Relaxed surfaces of Hf5ZrS8 (Pm)

Miller indices refer to the conventional cell with roughly a = 6.1 Å, b = 3.5 Å, c = 12.8 Å, beta = 99.1°. A slab's termination, or an adsorbate's site, needn't be the most stable one. Unless it was free, the lattice is the bulk crystal's, which may come from another functional.

A (101) slab (10 Hf, 16 S and 2 Zr atoms), relaxed in RPBE with the first 12 atoms held:
28
Lattice="3.5426 0 0 0 14.8917 0 0 0 23.7905" pbc="T T F"
S 0 6.51 10.235
S 0 13.953 10.219
S 1.771 3.449 11.041
Hf 0 8.906 11.049
S 1.771 10.865 11.049
Zr 0 1.469 11.051
S 1.771 8.049 12.739
S 1.771 0.605 12.757
Hf 1.771 3.094 13.708
S 0 5.012 13.705
Hf 1.771 10.529 13.719
S 0 12.449 13.726
S 1.771 5.037 7.476
S 1.771 12.482 7.472
S 0 1.736 8.357
S 0 9.18 8.385
Hf 1.771 7.313 8.637
Hf 1.771 14.764 8.625
Hf 0 4.28 9.142
Hf 0 11.723 9.136
Hf 0 0.158 14.536
Hf 0 7.613 14.535
S 0 2.362 15.597
S 0 9.815 15.617
Zr 0 4.778 16.132
Hf 0 12.211 16.119
S 1.771 6.671 16.271
S 1.771 14.082 16.298

A (101) slab (10 Hf, 16 S and 2 Zr atoms), relaxed in RPBE with the first 14 atoms held:
28
Lattice="3.5426 0 0 0 14.8917 0 0 0 23.7905" pbc="T T F"
S 1.771 5.037 6.226
S 1.771 12.482 6.222
S 0 1.736 7.107
S 0 9.18 7.135
Hf 1.771 7.313 7.387
Hf 1.771 14.764 7.375
Hf 0 4.28 7.892
Hf 0 11.723 7.886
S 0 6.51 8.985
S 0 13.953 8.969
Zr 0 1.469 9.801
S 1.771 3.449 9.791
Hf 0 8.906 9.799
S 1.771 10.865 9.799
S 1.771 0.642 11.543
S 1.771 8.07 11.517
S 0 5.061 12.324
S 0 12.506 12.297
Hf 1.771 3.136 12.476
Hf 1.771 10.557 12.459
Hf 0 0.216 13.283
Hf 0 7.652 13.279
S 0 2.416 14.349
S 0 9.866 14.34
Hf 0 12.272 14.716
Zr 0 4.84 14.786
S 1.771 6.714 15.005
S 1.771 14.111 15.014

A (101) slab (10 Hf, 16 S and 2 Zr atoms), relaxed in RPBE with the first 14 atoms held:
28
Lattice="3.5426 0 0 0 14.8917 0 0 0 23.7905" pbc="T T F"
S 1.771 14.082 6.243
S 1.771 6.671 6.27
Zr 0 4.778 6.408
Hf 0 12.211 6.422
S 0 2.362 6.943
S 0 9.815 6.924
Hf 0 0.158 8.004
Hf 0 7.613 8.006
Hf 1.771 3.094 8.833
S 0 5.012 8.835
Hf 1.771 10.529 8.822
S 0 12.449 8.814
S 1.771 0.605 9.783
S 1.771 8.049 9.801
Zr 0 1.426 11.507
Hf 0 8.869 11.506
S 1.771 3.402 11.558
S 1.771 10.821 11.554
S 0 6.404 12.142
S 0 13.839 12.159
Hf 0 4.238 13.388
Hf 0 11.678 13.395
Hf 1.771 7.224 13.79
Hf 1.771 14.673 13.8
S 0 9.082 14.142
S 0 1.635 14.17
S 1.771 5.004 15.038
S 1.771 12.448 15.043

A (101) slab with H added as an adsorbate (1 H, 20 Hf, 32 S and 4 Zr atoms), relaxed in RPBE with the first 28 atoms held:
57
Lattice="7.0853 0 0 0 14.8917 0 0 0 23.7905" pbc="T T F"
S 1.771 5.037 6.226
S 5.314 5.037 6.226
S 1.771 12.482 6.222
S 5.314 12.482 6.222
S 0 1.736 7.107
S 3.543 1.736 7.107
S 0 9.18 7.135
S 3.543 9.18 7.135
Hf 1.771 7.313 7.387
Hf 5.314 7.313 7.387
Hf 1.771 14.764 7.375
Hf 5.314 14.764 7.375
Hf 0 4.28 7.892
Hf 3.543 4.28 7.892
Hf 0 11.723 7.886
Hf 3.543 11.723 7.886
S 0 6.51 8.985
S 3.543 6.51 8.985
S 0 13.953 8.969
S 3.543 13.953 8.969
Zr 0 1.469 9.801
Zr 3.543 1.469 9.801
S 1.771 3.449 9.791
S 5.314 3.449 9.791
Hf 0 8.906 9.799
Hf 3.543 8.906 9.799
S 1.771 10.865 9.799
S 5.314 10.865 9.799
S 5.314 0.644 11.5
S 1.771 8.079 11.536
S 5.314 8.093 11.517
S 1.771 0.632 11.574
S -0.001 5.05 12.319
S 3.543 5.05 12.319
S 0.002 12.499 12.338
S 3.541 12.499 12.338
Hf 1.771 3.135 12.467
Hf 5.314 3.116 12.471
Hf 1.771 10.592 12.471
Hf 5.314 10.569 12.49
Hf 3.604 0.176 13.271
Hf 7.024 0.176 13.271
Hf 3.557 7.599 13.272
Hf 7.071 7.599 13.272
S 3.544 2.388 14.327
S 7.084 2.388 14.327
S 3.55 9.83 14.326
S 7.078 9.83 14.326
Zr 0.033 4.811 14.785
Zr 3.51 4.811 14.785
Hf 0.184 12.241 14.793
Hf 3.358 12.241 14.793
S 1.771 6.706 14.988
S 5.314 6.657 15.001
S 5.314 13.97 15.033
S 1.771 14.256 14.975
H 1.771 11.637 15.918

A (101) slab with H added as an adsorbate (1 H, 20 Hf, 32 S and 4 Zr atoms), relaxed in RPBE with the first 28 atoms held:
57
Lattice="7.0853 0 0 0 14.8917 0 0 0 23.7905" pbc="T T F"
S 1.771 5.037 6.226
S 5.314 5.037 6.226
S 1.771 12.482 6.222
S 5.314 12.482 6.222
S 0 1.736 7.107
S 3.543 1.736 7.107
S 0 9.18 7.135
S 3.543 9.18 7.135
Hf 1.771 7.313 7.387
Hf 5.314 7.313 7.387
Hf 1.771 14.764 7.375
Hf 5.314 14.764 7.375
Hf 0 4.28 7.892
Hf 3.543 4.28 7.892
Hf 0 11.723 7.886
Hf 3.543 11.723 7.886
S 0 6.51 8.985
S 3.543 6.51 8.985
S 0 13.953 8.969
S 3.543 13.953 8.969
Zr 0 1.469 9.801
Zr 3.543 1.469 9.801
S 1.771 3.449 9.791
S 5.314 3.449 9.791
Hf 0 8.906 9.799
Hf 3.543 8.906 9.799
S 1.771 10.865 9.799
S 5.314 10.865 9.799
S 5.314 0.661 11.54
S 1.771 8.062 11.54
S 5.314 8.07 11.484
S 1.772 0.646 11.556
S 0 12.496 12.298
S 3.543 12.496 12.298
S 0.005 5.057 12.358
S 3.538 5.057 12.358
Hf 5.314 3.143 12.496
Hf 1.771 3.157 12.48
Hf 5.314 10.541 12.459
Hf 1.771 10.556 12.453
Hf 3.555 0.171 13.275
Hf 7.074 0.171 13.275
Hf 3.591 7.627 13.271
Hf 7.037 7.627 13.271
S 3.551 2.387 14.325
S 7.078 2.387 14.325
S 3.545 9.845 14.329
S 7.083 9.845 14.329
Hf 0.036 12.249 14.721
Hf 3.506 12.249 14.721
Zr 0.154 4.813 14.85
Zr 3.388 4.813 14.851
S 5.314 6.607 15.017
S 1.772 6.834 14.98
S 1.772 14.114 14.998
S 5.314 14.056 15.014
H 1.771 4.18 15.944
